Relaxed structures: I4/mmm MoSi2(001) on I4/mmm La2O2Te(101)

11 cells of MoSi2(001) on 4 of La2O2Te(101), with [210] along [1-1-1]; the film is strained by +1.5% and −1.3% in the plane and +0.3% along its normal. The learned potential PET-MAD placed the film on the substrate, for up to three pairs of terminations. DFT then relaxed up to 6 Å on each side of the interface, with the rest of the substrate held and the rest of the film rigid, and the same atoms of each slab alone.

The interface (40 La, 33 Mo, 40 O, 66 Si and 20 Te atoms), relaxed in r2SCAN+rVV10:
199
Lattice="2.0565 6.8511 0 -14.3955 6.8511 0 0 0 44.8" pbc="T T F"
La 0 0.404 7.053
La -10.283 7.255 7.053
La -6.17 7.255 7.053
La -2.057 7.255 7.053
O -2.057 1.404 7.189
O -12.339 8.255 7.189
O -8.226 8.255 7.189
O -4.113 8.255 7.189
Te -8.225 4.809 8.112
Te -4.112 4.809 8.112
Te 0.001 4.809 8.112
Te -10.282 11.66 8.112
O 0 1.133 9.153
O -10.282 7.984 9.153
O -6.169 7.984 9.153
O -2.056 7.984 9.153
La -2.056 2.303 9.404
La -12.339 9.154 9.404
La -8.226 9.154 9.404
La -4.113 9.154 9.404
La -10.283 6.239 10.787
La -6.17 6.239 10.787
La -2.057 6.239 10.787
La -12.339 13.09 10.787
O -12.339 7.429 11.089
O -8.226 7.429 11.089
O -4.113 7.429 11.089
O 0 7.429 11.089
Te -4.113 3.704 12.061
Te 0 3.704 12.061
Te -10.283 10.555 12.061
Te -6.169 10.555 12.061
O -10.283 6.821 13.042
O -6.169 6.821 13.042
O -2.056 6.821 13.042
O -12.339 13.672 13.042
La -2.057 1.11 13.401
La -12.339 7.961 13.401
La -8.226 7.961 13.401
La -4.113 7.961 13.401
La -10.283 5.063 14.645
La -6.169 5.063 14.645
La -2.057 5.063 14.645
La -12.339 11.914 14.645
O -12.339 6.203 15.004
O -8.226 6.203 15.004
O -4.113 6.203 15.004
O 0 6.203 15.004
Te -4.113 2.469 15.985
Te 0 2.469 15.985
Te -10.283 9.32 15.985
Te -6.169 9.32 15.985
O -10.282 5.586 16.966
O -6.17 5.586 16.966
O -2.057 5.586 16.966
O -12.339 12.437 16.966
La -12.339 6.726 17.324
La -8.226 6.726 17.324
La -4.113 6.726 17.324
La 0 6.726 17.324
La -6.169 3.829 18.568
La -2.056 3.829 18.568
La -12.339 10.68 18.568
La -8.226 10.68 18.568
O -8.226 4.969 18.927
O -4.113 4.969 18.927
O 0 4.969 18.927
O -10.283 11.82 18.927
Te 0 1.235 19.908
Te -10.282 8.086 19.908
Te -6.17 8.086 19.908
Te -2.057 8.086 19.908
O -6.158 4.44 20.898
O -2.048 4.364 20.857
O -12.339 11.205 20.864
O -8.229 11.23 20.865
La -8.274 5.541 21.168
La -4.048 5.533 21.178
La 0.023 5.516 21.218
La -10.308 12.398 21.205
La -2.044 2.591 22.542
La -12.332 9.463 22.577
La -8.24 9.561 22.62
La -4.079 9.569 22.596
O -4.079 3.829 22.785
O 0.006 3.761 22.788
O -10.292 10.661 22.789
O -6.16 10.687 22.791
Te -0.019 0.064 23.818
Te -10.155 7.012 23.802
Te -2.14 6.973 23.854
O -2.035 3.383 24.703
O -6.131 3.697 24.655
O -8.237 10.469 24.728
O -12.345 10.274 24.768
La -0.007 4.407 25.003
La -4 4.481 25.015
La -8.218 4.616 24.98
Te -6.06 7.366 25.021
La -10.321 11.376 24.994
Si -5.91 7.349 27.586
Si -1.573 1.774 27.722
Si -2.107 4.887 27.723
Si 1.134 5.565 27.731
Si -12.193 6.185 27.743
Si -9.071 6.731 27.693
Si -2.696 7.971 27.688
Si -12.747 9.252 27.73
Si -9.577 9.823 27.747
Si -5.379 4.234 27.792
Si -6.459 10.381 27.795
Mo -3.454 2.99 28.94
Mo -0.251 3.621 28.905
Mo -7.201 5.499 28.929
Mo -4.011 6.119 28.89
Mo -0.79 6.755 28.914
Mo -7.742 8.582 28.949
Mo -4.564 9.19 28.95
Mo -11.448 11.115 28.927
Mo -14.071 7.39 28.974
Mo -10.914 7.993 28.953
Mo -8.298 11.722 28.96
Si -1.562 1.776 30.217
Si -5.314 4.251 30.224
Si -2.124 4.865 30.198
Si 1.065 5.5 30.211
Si -12.212 6.12 30.227
Si -9.057 6.726 30.219
Si -5.872 7.339 30.216
Si -2.683 7.971 30.207
Si -12.768 9.255 30.225
Si -9.601 9.866 30.226
Si -6.436 10.461 30.233
Si -3.437 2.997 31.518
Si -0.256 3.628 31.521
Si -7.178 5.494 31.526
Si -3.994 6.117 31.519
Si -0.812 6.74 31.517
Si -14.088 7.366 31.524
Si -10.911 7.986 31.53
Si -7.736 8.597 31.53
Si -4.558 9.219 31.523
Si -11.471 11.105 31.526
Si -8.296 11.723 31.527
Mo -1.565 1.755 32.819
Mo -5.304 4.247 32.819
Mo -2.126 4.87 32.819
Mo 1.053 5.492 32.819
Mo -12.221 6.115 32.819
Mo -9.043 6.738 32.819
Mo -5.865 7.361 32.819
Mo -2.686 7.984 32.819
Mo -12.782 9.229 32.819
Mo -9.604 9.852 32.819
Mo -6.425 10.475 32.819
Si -3.435 3.001 34.09
Si -0.256 3.624 34.09
Si -7.174 5.492 34.09
Si -3.995 6.115 34.09
Si -0.817 6.738 34.09
Si -14.091 7.361 34.09
Si -10.913 7.983 34.09
Si -7.734 8.606 34.09
Si -4.556 9.229 34.09
Si -11.474 11.098 34.09
Si -8.295 11.72 34.09
Si -1.565 1.754 35.393
Si -5.305 4.245 35.393
Si -2.126 4.868 35.393
Si 1.052 5.491 35.393
Si -12.222 6.114 35.393
Si -9.044 6.736 35.393
Si -5.865 7.359 35.393
Si -2.687 7.982 35.393
Si -12.783 9.228 35.393
Si -9.604 9.851 35.393
Si -6.426 10.473 35.393
Mo -3.436 3 36.648
Mo -0.258 3.623 36.648
Mo -7.175 5.491 36.648
Mo -3.997 6.114 36.648
Mo -0.818 6.737 36.648
Mo -14.092 7.36 36.648
Mo -10.914 7.982 36.648
Mo -7.736 8.605 36.648
Mo -4.557 9.228 36.648
Mo -11.475 11.097 36.648
Mo -8.297 11.719 36.648
Si -1.564 1.753 37.888
Si -5.303 4.244 37.888
Si -2.125 4.867 37.888
Si 1.053 5.49 37.888
Si -12.22 6.112 37.888
Si -9.042 6.735 37.888
Si -5.864 7.358 37.888
Si -2.686 7.981 37.888
Si -12.781 9.227 37.888
Si -9.603 9.849 37.888
Si -6.425 10.472 37.888

The strained slab of I4/mmm MoSi2(001) alone (33 Mo and 66 Si atoms), relaxed in r2SCAN+rVV10:
99
Lattice="2.0565 6.8511 0 -14.3955 6.8511 0 0 0 24" pbc="T T F"
Si -1.543 1.747 6.925
Si -5.282 4.238 6.925
Si -2.104 4.861 6.925
Si 1.074 5.484 6.925
Si -12.2 6.106 6.925
Si -9.021 6.729 6.925
Si -5.843 7.352 6.925
Si -2.665 7.975 6.925
Si -12.76 9.22 6.925
Si -9.582 9.843 6.925
Si -6.404 10.466 6.925
Mo -3.413 2.992 8.116
Mo -0.234 3.615 8.116
Mo -7.152 5.484 8.116
Mo -3.974 6.106 8.116
Mo -0.795 6.729 8.116
Mo -14.069 7.352 8.116
Mo -10.891 7.975 8.116
Mo -7.713 8.598 8.116
Mo -4.534 9.22 8.116
Mo -11.452 11.089 8.116
Mo -8.274 11.712 8.116
Si -1.543 1.747 9.407
Si -5.282 4.238 9.407
Si -2.104 4.861 9.407
Si 1.074 5.484 9.407
Si -12.2 6.107 9.407
Si -9.021 6.729 9.407
Si -5.843 7.352 9.407
Si -2.665 7.975 9.407
Si -12.76 9.221 9.407
Si -9.582 9.844 9.407
Si -6.404 10.466 9.407
Si -3.413 2.993 10.708
Si -0.235 3.616 10.708
Si -7.152 5.484 10.708
Si -3.974 6.107 10.708
Si -0.796 6.73 10.708
Si -14.069 7.353 10.708
Si -10.891 7.976 10.708
Si -7.713 8.598 10.708
Si -4.535 9.221 10.708
Si -11.452 11.09 10.708
Si -8.274 11.713 10.708
Mo -1.544 1.747 12.003
Mo -5.283 4.239 12.003
Mo -2.104 4.862 12.003
Mo 1.074 5.484 12.003
Mo -12.2 6.107 12.003
Mo -9.022 6.73 12.003
Mo -5.843 7.353 12.003
Mo -2.665 7.976 12.003
Mo -12.761 9.221 12.003
Mo -9.583 9.844 12.003
Mo -6.404 10.467 12.003
Si -3.413 2.993 13.274
Si -0.235 3.616 13.274
Si -7.153 5.484 13.274
Si -3.974 6.107 13.274
Si -0.796 6.73 13.274
Si -14.07 7.353 13.274
Si -10.892 7.975 13.274
Si -7.713 8.598 13.274
Si -4.535 9.221 13.274
Si -11.452 11.09 13.274
Si -8.274 11.712 13.274
Si -1.544 1.746 14.578
Si -5.283 4.237 14.578
Si -2.105 4.86 14.578
Si 1.073 5.483 14.578
Si -12.201 6.106 14.578
Si -9.023 6.728 14.578
Si -5.844 7.351 14.578
Si -2.666 7.974 14.578
Si -12.762 9.22 14.578
Si -9.583 9.843 14.578
Si -6.405 10.465 14.578
Mo -3.415 2.992 15.833
Mo -0.236 3.615 15.833
Mo -7.154 5.483 15.833
Mo -3.975 6.106 15.833
Mo -0.797 6.729 15.833
Mo -14.071 7.352 15.833
Mo -10.893 7.975 15.833
Mo -7.715 8.597 15.833
Mo -4.536 9.22 15.833
Mo -11.454 11.089 15.833
Mo -8.275 11.711 15.833
Si -1.543 1.745 17.073
Si -5.282 4.236 17.073
Si -2.104 4.859 17.073
Si 1.074 5.482 17.073
Si -12.199 6.104 17.073
Si -9.021 6.727 17.073
Si -5.843 7.35 17.073
Si -2.665 7.973 17.073
Si -12.76 9.219 17.073
Si -9.582 9.841 17.073
Si -6.404 10.464 17.073
